Relaxed point defects in ZnAl2S4 (I-4)

Each is one defect in a periodic cell, named by the atoms that it adds and removes. Nearby atoms may have rearranged, and its site needn't be the most stable one. Unless it was free, the lattice is the bulk crystal's, which may come from another functional.

Zn in place of one S atom (Al16S31Zn9, charge -2), loosely relaxed in r2SCAN:
56
Lattice="-10.62 0 0 0 -10.62 0 -5.31 -5.31 10.3569" pbc="T T T"
Al -2.568 -8.011 0.034
Zn -10.575 -5.425 0.046
Al -7.809 -8.14 0.139
Zn -10.443 -0.152 0.171
S -3.977 -9.252 1.322
S -6.584 -6.574 1.33
S -3.984 -3.963 1.339
S -9.287 -3.869 1.299
S -6.7 -1.336 1.267
S -1.276 -6.782 1.398
S -1.541 -1.415 1.351
Zn -9.053 -9.559 1.561
Al -10.677 -2.586 2.53
Al -5.349 -2.637 2.541
Al -5.312 -7.921 2.567
Al -10.514 -8.151 2.742
S -9.382 -11.86 3.827
S -4.065 -11.903 3.821
S -6.612 -9.284 3.844
S -6.629 -3.984 3.826
S -4.034 -6.603 3.9
S -9.364 -6.494 3.899
S -11.907 -3.969 3.855
S -12.073 -9.294 3.992
Zn -8.027 -7.906 5.143
Zn -8.014 -13.251 5.155
Zn -2.676 -13.252 5.165
Al -10.688 -10.575 5.182
Al -5.338 -10.616 5.173
Al -5.334 -5.273 5.177
Al -10.627 -5.244 5.216
Zn -2.739 -7.949 5.319
S -11.925 -11.919 6.53
S -6.614 -11.929 6.497
S -9.316 -9.344 6.514
S -11.914 -6.559 6.518
S -6.619 -6.578 6.497
S -4.031 -3.992 6.505
S -4.089 -9.391 6.589
S -9.308 -3.975 6.55
Al -13.311 -10.683 7.821
Al -7.954 -10.639 7.769
Al -13.269 -5.281 7.777
Al -7.948 -5.291 7.795
S -11.857 -14.527 8.846
S -14.569 -6.792 8.79
S -9.195 -12.008 9.044
S -11.988 -9.276 8.999
S -9.263 -6.701 8.987
S -6.637 -14.651 9.076
S -14.492 -12.072 9.105
S -6.671 -9.321 9.065
Zn -10.59 -10.622 10.315
Al -8.003 -8.016 10.348
Al -13.321 -7.924 10.265
Zn -10.637 -5.276 10.27

Zn in place of one S atom (Al16S31Zn9, charge -4), loosely relaxed in r2SCAN:
56
Lattice="-10.62 0 0 0 -10.62 0 -5.31 -5.31 10.3569" pbc="T T T"
Al -2.652 -2.663 0.014
Al -8.294 -8.211 0.345
Zn -10.192 -10.065 0.354
S -3.991 -9.227 1.287
S -1.419 -6.653 1.305
S -6.642 -6.608 1.286
S -9.287 -3.961 1.28
S -3.937 -3.976 1.34
S -6.646 -1.411 1.31
S -1.395 -1.413 1.309
Zn -8.514 -9.875 2.105
Al -10.282 -8.196 2.174
Al -5.35 -7.903 2.507
Al -10.685 -2.688 2.514
Al -5.302 -2.685 2.575
S -11.98 -9.226 3.793
S -9.393 -6.491 3.837
S -9.38 -12.018 3.867
S -4.041 -11.92 3.85
S -6.528 -9.274 3.907
S -4.061 -6.592 3.86
S -11.948 -4.008 3.864
S -6.608 -4.006 3.864
Al -10.681 -10.518 5.016
Zn -8.073 -7.874 5.064
Zn -13.279 -13.261 5.208
Al -5.274 -10.6 5.216
Zn -2.659 -7.979 5.157
Al -10.638 -5.307 5.189
Al -5.335 -5.319 5.202
Zn -8.016 -2.715 5.225
S -11.906 -11.83 6.448
S -9.335 -9.33 6.419
S -6.627 -11.9 6.486
S -4.023 -9.306 6.549
S -11.951 -6.586 6.503
S -6.672 -6.58 6.506
S -4.03 -4.031 6.514
S -9.389 -4.011 6.574
Al -7.998 -10.599 7.719
Al -13.271 -10.61 7.788
Al -13.268 -5.308 7.825
Al -8.004 -5.287 7.817
S -11.998 -14.49 8.916
S -6.733 -14.553 8.987
S -14.518 -11.974 8.977
S -9.281 -11.958 8.957
S -6.714 -9.262 8.982
S -11.952 -9.228 9.01
S -14.572 -6.702 8.968
S -9.291 -6.683 9.048
Zn -10.729 -15.823 10.273
Al -7.953 -13.245 10.317
Zn -5.322 -10.744 10.292
Zn -10.615 -10.63 10.344
Al -13.32 -7.954 10.303

Zn in place of one S atom (Al16S31Zn9, charge +3, atomic moments summing to 0.3 μB), loosely relaxed in r2SCAN:
56
Lattice="-10.62 0 0 0 -10.62 0 -5.31 -5.31 10.3569" pbc="T T T"
S -1.237 -6.768 1.279
S -6.714 -6.606 1.348
S -9.255 -3.922 1.331
S -3.995 -3.917 1.347
S -6.701 -1.312 1.297
S -1.44 -1.333 1.338
S -3.95 -9.25 1.354
Zn -8.093 -10.461 2.53
Al -5.283 -7.894 2.536
Al -10.685 -2.672 2.521
Al -5.32 -2.644 2.637
Al -10.66 -7.926 2.744
S -9.383 -11.896 3.846
S -4.039 -11.859 3.82
S -11.95 -9.355 3.836
S -9.301 -6.555 3.83
S -4.032 -6.557 3.814
S -11.953 -3.991 3.806
S -6.654 -4.002 3.814
S -6.623 -9.242 3.866
Zn -2.682 -13.252 5.155
Al -10.679 -10.565 5.249
Al -5.303 -10.638 5.218
Zn -2.7 -7.926 5.159
Al -10.651 -5.262 5.151
Al -5.339 -5.282 5.159
Zn -7.934 -2.684 5.222
Zn -8.04 -7.869 5.272
S -11.937 -11.911 6.524
S -6.629 -11.894 6.517
S -9.348 -9.3 6.533
S -4.072 -9.265 6.506
S -11.925 -6.583 6.472
S -6.605 -6.57 6.531
S -9.392 -3.957 6.504
S -4.059 -3.974 6.488
Al -13.305 -10.566 7.71
Al -13.303 -5.278 7.676
Al -8.021 -5.272 7.714
Al -7.984 -10.603 7.786
S -11.973 -14.604 8.997
S -6.685 -14.53 8.951
S -14.6 -11.975 8.958
S -9.267 -11.974 9.042
S -11.994 -9.229 8.983
S -6.691 -9.237 9.032
S -9.286 -6.668 8.974
S -14.554 -6.646 8.984
Zn -5.64 -5.614 10.018
Al -13.013 -13.014 10.079
Zn -10.536 -15.888 10.309
Zn -10.61 -10.56 10.327
Zn -5.299 -10.582 10.335
Al -13.319 -7.986 10.299
Al -8.028 -7.969 10.34
Al -7.97 -13.286 10.351

Zn in place of one S atom (Al16S31Zn9, charge +1, atomic moments summing to 0.4 μB), relaxed in r2SCAN:
56
Lattice="-10.62 0 0 0 -10.62 0 -5.31 -5.31 10.3569" pbc="T T T"
Al -7.842 -8.067 0.025
Al -2.64 -7.978 0.034
Zn -10.587 -5.381 0.029
S -3.966 -9.259 1.339
S -6.663 -6.626 1.333
S -9.264 -3.914 1.324
S -3.992 -3.908 1.332
S -6.714 -1.291 1.294
S -1.416 -1.332 1.328
S -1.23 -6.828 1.361
Zn -8.569 -9.607 2.043
Al -5.294 -7.904 2.559
Al -10.632 -2.628 2.554
Al -5.346 -2.606 2.579
Al -10.564 -8.109 2.736
S -4.054 -11.861 3.815
S -9.348 -11.804 3.768
S -6.666 -9.26 3.806
S -11.934 -3.963 3.805
S -6.63 -3.99 3.806
S -12.017 -9.352 3.921
S -9.336 -6.567 3.857
S -4.018 -6.583 3.85
Zn -7.973 -13.236 5.126
Al -10.653 -5.269 5.146
Zn -2.678 -13.229 5.151
Al -10.672 -10.593 5.219
Al -5.35 -10.619 5.174
Zn -2.718 -7.956 5.234
Zn -8.019 -7.895 5.231
Al -5.324 -5.273 5.152
S -11.921 -11.931 6.534
S -6.63 -11.907 6.496
S -9.333 -9.327 6.534
S -11.92 -6.575 6.489
S -6.599 -6.564 6.518
S -9.354 -3.957 6.465
S -4.037 -3.975 6.486
S -4.077 -9.352 6.551
Al -8.003 -5.264 7.707
Al -13.247 -5.239 7.707
Al -13.315 -10.671 7.793
Al -7.961 -10.614 7.786
S -11.883 -14.529 8.901
S -6.675 -14.533 8.965
S -12.002 -9.26 8.992
S -9.249 -6.662 8.979
S -14.512 -6.627 8.988
S -14.54 -12.075 9.082
S -9.229 -11.983 9.051
S -6.659 -9.285 9.069
Zn -5.579 -5.583 10.045
Zn -10.62 -10.605 10.333
Al -13.276 -7.974 10.332
Al -7.999 -7.98 10.337
Zn -10.606 -5.279 10.279

Zn in place of one S atom (Al16S31Zn9, charge -1, atomic moments summing to 0.5 μB), loosely relaxed in r2SCAN:
56
Lattice="-10.62 0 0 0 -10.62 0 -5.31 -5.31 10.3569" pbc="T T T"
Zn -10.489 -10.627 0.029
Al -2.595 -7.989 0.053
Zn -10.578 -5.424 0.056
S -3.965 -9.273 1.329
S -6.628 -6.654 1.285
S -9.255 -3.925 1.327
S -3.966 -3.928 1.333
S -1.391 -1.377 1.312
S -6.695 -1.339 1.275
S -1.291 -6.771 1.413
Zn -9.065 -9.443 1.621
Al -5.317 -7.939 2.556
Al -10.648 -2.644 2.559
Al -5.338 -2.63 2.558
Al -10.61 -8.12 2.816
S -9.372 -11.868 3.812
S -4.059 -11.89 3.826
S -6.634 -9.292 3.824
S -6.624 -3.994 3.817
S -4.043 -6.603 3.866
S -9.38 -6.523 3.92
S -11.921 -3.985 3.859
S -12.104 -9.329 4.018
Zn -2.688 -13.251 5.167
Al -10.683 -10.598 5.195
Al -5.351 -10.611 5.173
Zn -8.017 -7.917 5.165
Al -10.638 -5.252 5.234
Al -5.331 -5.285 5.167
Zn -8 -2.639 5.15
Zn -2.772 -7.946 5.309
S -11.933 -11.932 6.534
S -6.619 -11.928 6.494
S -9.323 -9.346 6.517
S -11.922 -6.593 6.521
S -6.605 -6.585 6.506
S -9.304 -3.975 6.549
S -4.026 -4.015 6.506
S -4.109 -9.372 6.597
Al -13.315 -10.673 7.804
Al -7.956 -10.637 7.774
Al -13.259 -5.301 7.764
Al -7.937 -5.289 7.784
S -11.831 -14.556 8.825
S -14.561 -6.728 8.917
S -11.987 -9.281 8.997
S -9.231 -6.691 8.996
S -6.639 -14.587 9.052
S -14.523 -12.069 9.068
S -9.204 -12.001 9.053
S -6.657 -9.328 9.069
Al -13.147 -13.469 10.344
Zn -10.596 -10.624 10.337
Al -13.29 -7.973 10.302
Al -7.953 -7.988 10.349
Zn -10.618 -5.294 10.276

Zn in place of one S atom (Al16S31Zn9, charge -3, atomic moments summing to 0.4 μB), loosely relaxed in r2SCAN:
56
Lattice="-10.62 0 0 0 -10.62 0 -5.31 -5.31 10.3569" pbc="T T T"
Zn -5.331 -5.346 0.013
Al -2.662 -2.642 0.007
Zn -10.25 -10.129 0.265
Al -8.392 -8.14 0.351
S -3.969 -9.239 1.301
S -6.668 -6.664 1.306
S -1.39 -6.674 1.303
S -9.287 -3.96 1.289
S -3.956 -3.956 1.331
S -6.673 -1.402 1.32
S -1.383 -1.383 1.293
Zn -8.565 -9.981 2.109
Al -10.238 -8.108 2.157
Al -5.316 -7.907 2.526
Al -10.685 -2.675 2.508
Al -5.311 -2.673 2.586
S -11.849 -9.22 3.743
S -4.03 -11.918 3.842
S -9.374 -6.506 3.832
S -11.944 -4.008 3.842
S -9.37 -12.001 3.864
S -6.525 -9.271 3.901
S -4.033 -6.583 3.85
S -6.606 -4.007 3.866
Al -10.669 -10.546 5.065
Zn -13.216 -7.977 5.104
Zn -8.05 -7.869 5.087
Zn -13.278 -13.275 5.195
Al -5.265 -10.599 5.205
Al -10.638 -5.305 5.174
Al -5.322 -5.32 5.199
Zn -7.989 -2.693 5.232
S -9.33 -9.324 6.432
S -11.907 -11.856 6.459
S -6.614 -11.883 6.496
S -3.978 -9.3 6.498
S -11.946 -6.57 6.507
S -6.66 -6.578 6.511
S -4.028 -4.028 6.517
S -9.396 -4.001 6.555
Al -8 -10.598 7.735
Al -13.267 -10.607 7.78
Al -13.296 -5.317 7.833
Al -8.014 -5.288 7.798
S -6.743 -14.553 8.976
S -14.543 -11.955 8.966
S -9.285 -11.96 8.974
S -11.957 -9.244 9.025
S -6.719 -9.247 8.986
S -14.602 -6.722 8.964
S -9.309 -6.671 9.036
S -12.116 -14.511 9.072
Zn -10.704 -15.845 10.301
Al -7.957 -13.251 10.317
Zn -5.334 -10.706 10.286
Al -13.33 -7.961 10.299

Zn in place of one Al atom (Al15S32Zn9, charge -1), relaxed in r2SCAN:
56
Lattice="-10.62 0 0 0 -10.62 0 -5.31 -5.31 10.3569" pbc="T T T"
Zn -10.627 -10.625 0.029
Al -7.983 -7.964 0.001
Al -2.639 -2.654 0
S -9.271 -9.24 1.346
S -3.958 -9.242 1.326
S -6.67 -6.671 1.319
S -1.363 -6.658 1.324
S -9.251 -3.958 1.33
S -3.948 -3.941 1.325
S -6.66 -1.378 1.321
S -1.358 -1.381 1.353
Al -10.658 -7.965 2.615
Al -5.315 -7.956 2.589
Al -10.583 -2.653 2.616
Al -5.307 -2.661 2.593
S -9.279 -11.925 3.791
S -4.02 -11.915 3.837
S -11.966 -9.309 3.792
S -6.601 -9.319 3.837
S -9.333 -6.601 3.846
S -4.028 -6.591 3.837
S -6.599 -4.025 3.838
S -11.909 -4.013 3.851
Zn -2.637 -7.983 5.141
Zn -7.994 -2.637 5.141
Zn -13.255 -13.245 5.211
Zn -10.622 -10.619 5.176
Al -5.312 -10.62 5.171
Zn -7.984 -7.983 5.207
Al -10.621 -5.31 5.182
Al -5.313 -5.309 5.177
S -6.612 -11.903 6.503
S -4.014 -9.337 6.505
S -11.923 -6.596 6.515
S -6.595 -6.59 6.52
S -9.323 -4.022 6.518
S -4.023 -4.026 6.513
S -11.928 -11.957 6.565
S -9.308 -9.276 6.559
Al -13.274 -10.656 7.745
Al -7.97 -10.582 7.742
Al -13.284 -5.313 7.767
Al -7.958 -5.303 7.768
S -11.998 -14.571 9.027
S -6.671 -14.566 9.034
S -14.586 -11.988 9.026
S -9.244 -11.973 9.01
S -11.997 -9.264 9.008
S -6.66 -9.248 9.022
S -14.572 -6.67 9.033
S -9.244 -6.661 9.031
Zn -10.621 -15.925 10.35
Zn -10.616 -10.615 10.329
Al -7.965 -13.259 10.355
Zn -5.309 -10.613 10.35
Al -13.276 -7.979 10.353

Al in place of one S atom (Al17S31Zn8, charge +1), relaxed in r2SCAN:
56
Lattice="-10.62 0 0 0 -10.62 0 -5.31 -5.31 10.3569" pbc="T T T"
Al -7.749 -8.161 0.035
Zn -10.569 -5.443 0.039
Al -2.628 -7.975 0.051
S -3.984 -9.263 1.327
S -6.648 -6.595 1.305
S -9.269 -3.918 1.317
S -3.997 -3.889 1.33
S -6.739 -1.273 1.298
S -1.41 -1.32 1.317
S -1.191 -6.885 1.386
Al -8.461 -9.619 2.12
Al -5.29 -7.869 2.521
Al -10.637 -2.632 2.541
Al -5.356 -2.6 2.578
Al -10.536 -8.204 2.803
S -9.342 -11.802 3.753
S -4.073 -11.846 3.808
S -6.695 -9.216 3.796
S -6.633 -3.991 3.798
S -11.947 -3.943 3.805
S -4.025 -6.586 3.857
S -9.368 -6.546 3.865
S -12.074 -9.368 3.961
Al -10.67 -5.255 5.148
Zn -7.979 -2.628 5.117
Zn -2.69 -13.209 5.152
Al -10.687 -10.587 5.218
Al -5.359 -10.623 5.181
Al -5.328 -5.27 5.151
Zn -2.742 -7.953 5.256
Zn -8.068 -7.843 5.253
S -11.923 -11.931 6.539
S -6.644 -11.908 6.485
S -9.333 -9.33 6.53
S -11.927 -6.576 6.485
S -6.6 -6.561 6.525
S -4.042 -3.967 6.478
S -9.354 -3.944 6.457
S -4.103 -9.359 6.569
Al -8.015 -5.258 7.699
Al -13.235 -5.222 7.694
Al -13.327 -10.687 7.81
Al -7.959 -10.612 7.791
S -11.816 -14.524 8.818
S -6.69 -14.522 8.948
S -12.011 -9.241 8.976
S -9.241 -6.673 8.974
S -14.5 -6.596 8.994
S -14.491 -12.12 9.11
S -9.217 -11.976 9.064
S -6.648 -9.309 9.089
Zn -5.61 -5.586 10.002
Zn -10.614 -5.275 10.247
Zn -10.614 -10.578 10.318
Al -13.29 -7.977 10.324
Al -7.988 -7.982 10.335

Al in place of one S atom (Al17S31Zn8, charge +3), loosely relaxed in r2SCAN:
56
Lattice="-10.62 0 0 0 -10.62 0 -5.31 -5.31 10.3569" pbc="T T T"
Al -2.62 -7.995 0.04
Zn -10.62 -5.321 0.034
Zn -5.304 -5.244 -0.001
Al -2.726 -2.661 0.019
S -1.105 -6.915 1.319
S -6.727 -6.632 1.346
S -9.251 -3.934 1.35
S -3.947 -9.273 1.374
S -4.058 -3.863 1.379
S -1.433 -1.329 1.358
S -6.811 -1.214 1.369
Al -8.355 -10.244 2.485
Al -5.294 -7.919 2.536
Al -10.673 -2.675 2.532
Al -10.398 -8.195 2.646
Al -5.381 -2.6 2.678
S -4.046 -11.859 3.841
S -11.901 -9.378 3.846
S -6.663 -9.293 3.849
S -9.281 -6.619 3.824
S -4.051 -6.576 3.805
S -11.936 -3.994 3.807
S -6.671 -4.012 3.836
S -9.353 -11.891 3.87
Zn -2.661 -7.943 5.102
Al -10.644 -5.327 5.113
Zn -2.673 -13.262 5.158
Al -5.315 -10.654 5.237
Al -5.342 -5.299 5.165
Al -10.687 -10.575 5.286
Zn -8.043 -7.871 5.3
Zn -7.925 -2.707 5.268
S -4.068 -9.253 6.477
S -11.924 -6.612 6.463
S -9.411 -3.997 6.487
S -4.055 -3.987 6.486
S -11.944 -11.922 6.558
S -6.627 -11.904 6.554
S -9.336 -9.323 6.569
S -6.598 -6.589 6.553
Al -13.308 -10.533 7.709
Al -13.303 -5.306 7.659
Al -8.042 -5.296 7.716
Al -7.98 -10.617 7.832
S -6.705 -14.554 8.946
S -14.592 -11.957 8.943
S -11.976 -14.632 8.991
S -12 -9.213 9.018
S -14.562 -6.654 8.985
S -9.297 -6.681 9.003
S -9.249 -11.982 9.108
S -6.693 -9.26 9.095
Al -12.966 -12.976 10.006
Zn -5.65 -5.619 10.019
Zn -10.543 -15.89 10.33
Al -13.338 -7.971 10.326

Al in place of one S atom (Al17S31Zn8, charge +5), loosely relaxed in r2SCAN:
56
Lattice="-10.62 0 0 0 -10.62 0 -5.31 -5.31 10.3569" pbc="T T T"
S -1.323 -6.664 1.199
S -6.752 -6.607 1.314
S -9.243 -3.966 1.345
S -3.918 -3.985 1.34
S -6.615 -1.388 1.31
S -1.458 -1.327 1.319
S -3.904 -9.26 1.352
Al -5.268 -7.873 2.431
Al -10.73 -2.719 2.439
Al -5.2 -2.751 2.669
Al -7.628 -11.001 2.982
Al -11.051 -7.572 2.952
S -9.414 -11.913 3.848
S -4.024 -11.854 3.824
S -12.008 -9.342 3.801
S -4.066 -6.588 3.798
S -9.35 -6.502 3.819
S -11.951 -3.964 3.829
S -6.64 -4.044 3.79
S -6.627 -9.25 3.862
Zn -2.688 -13.249 5.186
Zn -2.745 -7.916 5.181
Al -5.338 -5.307 5.171
Al -10.663 -5.211 5.204
Al -5.226 -10.645 5.277
Al -10.719 -10.481 5.268
Zn -8.141 -7.81 5.308
Zn -7.891 -2.823 5.275
S -11.948 -11.864 6.517
S -6.662 -11.882 6.45
S -9.377 -9.272 6.547
S -4.104 -9.202 6.542
S -11.928 -6.593 6.467
S -6.633 -6.584 6.521
S -4.077 -3.975 6.49
S -9.406 -3.935 6.559
Al -13.304 -10.497 7.701
Al -13.319 -5.291 7.662
Al -8.029 -5.284 7.733
Al -7.998 -10.599 7.774
S -6.683 -14.52 8.925
S -14.585 -11.953 8.885
S -11.97 -14.651 8.987
S -9.304 -11.971 9.001
S -11.973 -9.192 8.993
S -6.678 -9.235 8.985
S -9.304 -6.696 8.97
S -14.55 -6.633 9.009
Al -12.851 -12.874 9.863
Zn -5.687 -5.634 9.968
Zn -10.452 -15.828 10.261
Al -7.992 -13.278 10.3
Zn -15.889 -10.564 10.279
Zn -10.599 -10.543 10.331
Al -13.368 -8.026 10.285
Al -8.015 -7.989 10.316

Al in place of one S atom (Al17S31Zn8, charge -1), loosely relaxed in r2SCAN:
56
Lattice="-10.62 0 0 0 -10.62 0 -5.31 -5.31 10.3569" pbc="T T T"
Al -2.57 -8.015 0.044
Zn -10.578 -5.403 0.034
Al -7.791 -8.108 0.115
Zn -10.504 -0.155 0.119
S -3.974 -9.258 1.331
S -6.591 -6.587 1.337
S -9.274 -3.883 1.302
S -4.005 -3.938 1.329
S -1.509 -1.423 1.337
S -6.723 -1.312 1.259
S -1.253 -6.788 1.393
Al -9.022 -9.681 1.637
Al -10.676 -2.616 2.532
Al -5.361 -2.619 2.549
Al -5.297 -7.916 2.575
Al -10.541 -8.1 2.787
S -4.067 -11.888 3.813
S -9.377 -11.823 3.785
S -6.632 -9.285 3.825
S -6.638 -3.979 3.819
S -4.022 -6.593 3.889
S -9.348 -6.499 3.911
S -11.907 -3.974 3.86
S -12.061 -9.3 3.992
Zn -2.695 -13.256 5.158
Zn -8.008 -13.248 5.152
Al -10.691 -10.579 5.202
Al -5.346 -10.618 5.17
Zn -8.009 -7.9 5.171
Al -5.333 -5.272 5.167
Al -10.628 -5.246 5.227
Zn -2.732 -7.938 5.311
S -11.932 -11.934 6.521
S -6.621 -11.928 6.492
S -9.311 -9.343 6.513
S -11.915 -6.56 6.53
S -6.606 -6.574 6.504
S -4.038 -3.994 6.504
S -4.08 -9.391 6.575
S -9.308 -3.968 6.55
Al -13.312 -10.692 7.814
Al -7.956 -10.643 7.774
Al -13.279 -5.281 7.775
Al -7.941 -5.287 7.792
S -14.588 -6.772 8.826
S -11.868 -14.531 8.866
S -11.991 -9.283 8.992
S -9.261 -6.697 8.974
S -6.62 -14.641 9.078
S -14.499 -12.082 9.114
S -9.191 -12.016 9.054
S -6.67 -9.316 9.056
Zn -10.592 -10.627 10.315
Al -8.005 -8.013 10.335
Al -13.318 -7.943 10.255
Zn -10.615 -5.277 10.26

Al in place of one S atom (Al17S31Zn8, charge -3), relaxed in r2SCAN:
56
Lattice="-10.62 0 0 0 -10.62 0 -5.31 -5.31 10.3569" pbc="T T T"
Al -2.666 -2.661 0.014
Zn -10.303 -10.183 0.302
Al -8.213 -8.178 0.272
S -3.992 -9.224 1.286
S -1.374 -6.678 1.321
S -6.654 -6.609 1.288
S -3.925 -3.994 1.343
S -9.288 -3.921 1.28
S -6.633 -1.415 1.305
S -1.419 -1.388 1.311
Al -8.619 -9.887 1.999
Al -10.35 -8.171 2.294
Al -5.351 -7.908 2.514
Al -10.683 -2.652 2.519
Al -5.288 -2.691 2.574
S -4.036 -11.911 3.836
S -11.971 -9.235 3.813
S -9.38 -6.503 3.816
S -11.936 -3.999 3.848
S -9.374 -12.005 3.894
S -6.54 -9.285 3.9
S -4.059 -6.596 3.852
S -6.611 -4.002 3.855
Al -10.682 -10.53 5.067
Zn -8.061 -7.876 5.079
Zn -13.272 -13.254 5.184
Al -5.275 -10.61 5.21
Zn -2.67 -7.968 5.168
Al -10.63 -5.301 5.172
Al -5.329 -5.311 5.189
Zn -7.99 -2.705 5.237
S -9.331 -9.321 6.439
S -11.91 -11.852 6.47
S -6.615 -11.899 6.503
S -4.022 -9.322 6.55
S -11.935 -6.58 6.494
S -6.649 -6.588 6.5
S -4.024 -4.017 6.497
S -9.364 -4.025 6.567
Al -7.99 -10.596 7.731
Al -13.274 -10.623 7.798
Al -13.27 -5.302 7.793
Al -7.984 -5.31 7.812
S -12.014 -14.488 8.931
S -14.584 -6.686 8.938
S -6.711 -14.577 9.019
S -14.532 -11.978 9.016
S -9.266 -11.961 8.974
S -6.707 -9.254 8.994
S -11.964 -9.229 9.005
S -9.295 -6.682 9.038
Zn -10.715 -15.833 10.271
Al -7.947 -13.247 10.329
Zn -5.328 -10.696 10.309
Zn -10.625 -10.62 10.341
Al -13.325 -7.93 10.287

Al in place of one S atom (Al17S31Zn8, charge +2, atomic moments summing to 0.4 μB), relaxed in r2SCAN:
56
Lattice="-10.62 0 0 0 -10.62 0 -5.31 -5.31 10.3569" pbc="T T T"
Al -7.824 -8.074 0.037
Al -2.633 -7.983 0.032
Zn -10.586 -5.382 0.024
S -3.961 -9.261 1.349
S -1.17 -6.883 1.349
S -9.258 -3.907 1.32
S -4.048 -3.871 1.326
S -1.431 -1.312 1.315
S -6.774 -1.218 1.316
S -6.69 -6.628 1.355
Al -8.352 -9.924 2.224
Al -5.275 -7.881 2.539
Al -10.646 -2.619 2.51
Al -5.366 -2.582 2.61
Al -10.504 -8.144 2.739
S -9.326 -11.768 3.741
S -4.054 -11.842 3.813
S -6.673 -9.249 3.816
S -9.315 -6.566 3.835
S -6.647 -3.985 3.8
S -11.926 -3.942 3.781
S -11.996 -9.363 3.895
S -4.016 -6.585 3.853
Zn -2.67 -13.225 5.141
Al -10.66 -5.272 5.115
Al -5.328 -5.267 5.148
Zn -7.956 -13.255 5.151
Al -10.684 -10.569 5.239
Al -5.331 -10.64 5.209
Zn -2.704 -7.965 5.217
Zn -8.053 -7.856 5.271
S -9.382 -3.947 6.444
S -11.911 -11.934 6.534
S -6.641 -11.904 6.508
S -9.333 -9.321 6.543
S -11.921 -6.571 6.468
S -6.602 -6.556 6.524
S -4.038 -3.963 6.47
S -4.07 -9.348 6.555
Al -8.033 -5.256 7.689
Al -13.25 -5.232 7.683
Al -13.306 -10.671 7.801
Al -7.969 -10.612 7.807
S -11.892 -14.532 8.908
S -6.697 -14.525 8.931
S -12.006 -9.238 8.995
S -9.271 -6.664 8.966
S -14.523 -6.609 8.974
S -14.526 -12.088 9.097
S -9.238 -11.975 9.075
S -6.668 -9.281 9.084
Zn -5.643 -5.609 9.976
Zn -10.577 -15.872 10.263
Zn -10.65 -10.603 10.339
Al -13.31 -7.964 10.308
Al -8.022 -7.972 10.336

Al in place of one S atom (Al17S31Zn8, charge +4, atomic moments summing to 0.3 μB), loosely relaxed in r2SCAN:
56
Lattice="-10.62 0 0 0 -10.62 0 -5.31 -5.31 10.3569" pbc="T T T"
Al -2.707 -2.683 0.009
S -1.302 -6.707 1.239
S -6.733 -6.625 1.345
S -6.665 -1.359 1.319
S -3.934 -9.279 1.362
S -9.238 -3.958 1.352
S -3.98 -3.946 1.373
S -1.439 -1.347 1.369
Al -8.052 -10.55 2.49
Al -5.288 -7.917 2.506
Al -10.676 -2.698 2.516
Al -5.286 -2.696 2.692
Al -10.954 -7.676 2.927
S -4.026 -11.873 3.839
S -11.985 -9.372 3.834
S -6.646 -9.306 3.841
S -4.053 -6.597 3.813
S -9.327 -6.534 3.841
S -11.927 -3.99 3.838
S -6.655 -4.046 3.828
S -9.334 -11.907 3.853
Zn -2.68 -13.266 5.178
Al -5.297 -10.681 5.246
Zn -2.737 -7.937 5.194
Al -5.336 -5.314 5.175
Al -10.646 -5.238 5.215
Al -10.671 -10.554 5.257
Zn -8.069 -7.876 5.276
Zn -7.882 -2.743 5.277
S -11.932 -11.902 6.521
S -9.354 -9.3 6.544
S -4.102 -9.266 6.519
S -11.924 -6.609 6.485
S -6.616 -6.605 6.527
S -4.061 -3.993 6.497
S -6.622 -11.916 6.551
S -9.374 -3.957 6.554
Al -13.303 -10.548 7.701
Al -13.312 -5.306 7.681
Al -8.007 -5.302 7.741
Al -7.988 -10.613 7.799
S -14.586 -11.975 8.936
S -11.961 -14.649 8.995
S -6.672 -14.553 8.973
S -9.291 -11.984 9.035
S -11.983 -9.231 8.991
S -6.69 -9.239 9.029
S -14.553 -6.664 9.007
S -9.277 -6.706 8.99
Al -12.903 -12.944 9.958
Zn -5.643 -5.641 10.043
Zn -10.494 -15.894 10.294
Al -7.993 -13.304 10.334
Zn -15.898 -10.57 10.316
Zn -10.601 -10.56 10.346
Al -13.329 -8.021 10.302

Al in place of one S atom (Al17S31Zn8, charge -2, atomic moments summing to 0.3 μB), loosely relaxed in r2SCAN:
56
Lattice="-10.62 0 0 0 -10.62 0 -5.31 -5.31 10.3569" pbc="T T T"
Al -2.6 -7.988 0.015
Zn -10.605 -5.402 0.02
Al -2.684 -2.699 0
Al -7.936 -8.113 0.139
Zn -10.442 -10.615 0.192
S -3.986 -9.245 1.314
S -6.613 -6.591 1.313
S -3.955 -3.983 1.349
S -9.287 -3.894 1.304
S -6.665 -1.376 1.282
S -1.48 -1.415 1.337
S -1.328 -6.733 1.375
Al -8.868 -9.721 1.736
Al -10.677 -2.626 2.549
Al -10.492 -8.118 2.61
Al -5.331 -7.922 2.555
Al -5.321 -2.664 2.564
S -4.047 -11.906 3.827
S -6.622 -4.001 3.839
S -9.375 -11.921 3.867
S -12.027 -9.279 3.926
S -6.593 -9.296 3.862
S -4.043 -6.597 3.874
S -9.368 -6.505 3.877
S -11.927 -3.991 3.86
Zn -8.031 -7.905 5.132
Zn -2.675 -13.255 5.176
Al -10.686 -10.567 5.159
Al -5.312 -10.614 5.186
Al -10.632 -5.268 5.209
Al -5.335 -5.297 5.184
Zn -7.994 -2.667 5.196
Zn -2.713 -7.949 5.252
S -11.926 -11.898 6.515
S -6.609 -11.917 6.506
S -9.322 -9.338 6.496
S -11.926 -6.572 6.514
S -6.63 -6.589 6.508
S -4.034 -4.008 6.505
S -4.059 -9.357 6.567
S -9.326 -4.001 6.564
Al -13.299 -10.651 7.811
Al -7.964 -10.627 7.76
Al -13.277 -5.293 7.784
Al -7.961 -5.305 7.809
S -11.914 -14.522 8.884
S -14.583 -6.752 8.866
S -9.222 -11.995 9.022
S -11.975 -9.256 9.001
S -6.679 -9.295 9.038
S -9.273 -6.708 9.004
S -6.655 -14.626 9.064
S -14.524 -12.027 9.066
Zn -10.6 -10.619 10.327
Al -13.316 -7.938 10.282
Zn -10.652 -5.265 10.27
